Relaxed surfaces of AlCu5 (P-62m)

Miller indices refer to the conventional cell with roughly a = 4.4 Å, c = 4.2 Å. A slab's termination, or an adsorbate's site, needn't be the most stable one. Unless it was free, the lattice is the bulk crystal's, which may come from another functional.

A (0001) slab with AlCu2 beyond the crystal's formula (4 Al and 17 Cu atoms), relaxed in r2SCAN:
21
Lattice="4.4328 0 0 -2.2164 3.8389 0 0 0 26.6677" pbc="T T F"
Al 0 0 7.015
Cu 2.216 1.28 7.102
Cu 0 2.559 7.102
Cu 1.482 0 9.166
Cu -0.741 1.283 9.166
Cu 1.476 2.556 9.166
Al 0 0 11.24
Cu 2.216 1.28 11.253
Cu 0 2.559 11.253
Cu 1.483 0 13.334
Cu -0.741 1.284 13.334
Cu 1.475 2.555 13.334
Al 0 0 15.428
Cu 2.216 1.28 15.415
Cu 0 2.559 15.415
Cu 1.482 0 17.502
Cu -0.741 1.283 17.502
Cu 1.476 2.556 17.502
Cu 2.216 1.28 19.566
Cu 0 2.559 19.566
Al 0 0 19.653

A (0001) slab with Al2Cu beyond the crystal's formula (5 Al and 16 Cu atoms), relaxed in r2SCAN:
21
Lattice="4.4328 0 0 -2.2164 3.8389 0 0 0 26.6677" pbc="T T F"
Al 1.589 0 6.877
Cu -0.643 1.276 7.037
Cu 1.574 2.563 7.037
Al 4.385 0 9.171
Cu 2.174 1.274 9.155
Cu -0.042 2.565 9.155
Cu 1.445 0 11.239
Cu 3.646 1.289 11.248
Cu 1.43 2.55 11.248
Al 4.399 0 13.334
Cu 2.181 1.276 13.334
Cu -0.035 2.563 13.334
Cu 1.445 0 15.429
Cu 3.646 1.289 15.419
Cu 1.43 2.55 15.419
Al 4.385 0 17.497
Cu 2.174 1.274 17.513
Cu -0.042 2.565 17.513
Cu -0.643 1.276 19.631
Cu 1.574 2.563 19.631
Al 1.589 0 19.791

A (0001) slab with Cu9 beyond the crystal's formula (2 Al and 19 Cu atoms), relaxed in r2SCAN:
21
Lattice="4.4328 0 0 -2.2164 3.8389 0 0 0 26.6677" pbc="T T F"
Cu 0 0 7.14
Cu 2.216 1.28 7.134
Cu 0 2.559 7.134
Cu 1.482 0 9.163
Cu -0.741 1.283 9.163
Cu 1.475 2.556 9.163
Al 0 0 11.248
Cu 2.216 1.28 11.244
Cu 0 2.559 11.244
Cu 1.487 0 13.334
Cu -0.743 1.288 13.334
Cu 1.473 2.551 13.334
Al 0 0 15.42
Cu 2.216 1.28 15.424
Cu 0 2.559 15.424
Cu 1.482 0 17.505
Cu -0.741 1.283 17.505
Cu 1.475 2.556 17.505
Cu 0 0 19.528
Cu 2.216 1.28 19.534
Cu 0 2.559 19.534

A (0001) slab with Al4Cu2 beyond the crystal's formula (8 Al and 22 Cu atoms), relaxed in r2SCAN:
30
Lattice="4.4328 0 0 0 7.6777 0 0 0 22.4918" pbc="T T F"
Al 0.012 0.108 6.983
Al 2.221 3.745 6.976
Cu 0.011 5.142 7.03
Al 2.229 6.375 6.957
Cu 2.225 1.25 7.055
Cu 0.003 2.584 7.081
Cu 1.474 5.112 9.144
Cu 3.681 6.405 9.144
Cu 3.688 1.284 9.172
Cu 1.478 2.548 9.159
Cu 3.693 3.851 9.154
Cu 1.469 7.661 9.159
Cu 2.208 1.274 11.246
Cu 4.43 2.566 11.246
Al 2.214 3.835 11.246
Cu 4.428 5.125 11.246
Cu 2.209 6.388 11.246
Al 4.422 7.675 11.246
Cu 3.688 1.284 13.319
Cu 1.478 2.548 13.333
Cu 3.693 3.851 13.337
Cu 1.474 5.112 13.348
Cu 3.681 6.405 13.347
Cu 1.469 7.661 13.333
Cu 2.225 1.25 15.437
Cu 0.003 2.584 15.41
Al 0.012 0.108 15.509
Al 2.221 3.745 15.516
Cu 0.011 5.142 15.461
Al 2.229 6.375 15.535

A (0001) slab with Cu3 beyond the crystal's formula (3 Al and 18 Cu atoms), relaxed in r2SCAN:
21
Lattice="4.4328 0 0 -2.2164 3.8389 0 0 0 26.6677" pbc="T T F"
Cu 1.473 0 7.089
Cu -0.736 1.275 7.089
Cu 1.48 2.564 7.089
Al 0 0 9.157
Cu 2.216 1.28 9.161
Cu 0 2.559 9.161
Cu 1.485 0 11.243
Cu -0.742 1.286 11.243
Cu 1.474 2.553 11.243
Al 0 0 13.334
Cu 2.216 1.28 13.334
Cu 0 2.559 13.334
Cu 1.485 0 15.425
Cu -0.742 1.286 15.425
Cu 1.474 2.553 15.425
Al 0 0 17.51
Cu 2.216 1.28 17.507
Cu 0 2.559 17.507
Cu 1.473 0 19.579
Cu -0.736 1.275 19.579
Cu 1.48 2.564 19.579

A (0001) slab with Al6 beyond the crystal's formula (10 Al and 20 Cu atoms), relaxed in r2SCAN:
30
Lattice="4.4328 0 0 0 7.6777 0 0 0 22.4918" pbc="T T F"
Al 3.635 6.471 6.833
Al 1.439 2.427 6.887
Al 1.413 5.078 6.866
Cu 3.671 1.263 7.039
Cu 3.626 3.841 7.004
Cu 1.427 7.616 6.998
Cu 2.226 1.294 9.15
Cu 0.03 2.591 9.14
Cu 0.049 5.151 9.119
Cu 2.261 6.401 9.129
Al 0.029 0.025 9.189
Al 2.265 3.855 9.221
Cu 1.523 0.011 11.246
Cu 3.712 1.318 11.246
Cu 1.495 2.558 11.246
Cu 3.755 3.868 11.246
Cu 1.495 5.162 11.246
Cu 3.712 6.401 11.246
Al 0.029 0.025 13.303
Cu 2.226 1.294 13.342
Al 2.265 3.855 13.271
Cu 0.03 2.591 13.352
Cu 0.049 5.151 13.372
Cu 2.261 6.401 13.363
Cu 3.671 1.263 15.453
Cu 3.626 3.841 15.488
Cu 1.427 7.616 15.494
Al 1.439 2.427 15.604
Al 1.413 5.078 15.626
Al 3.635 6.471 15.659
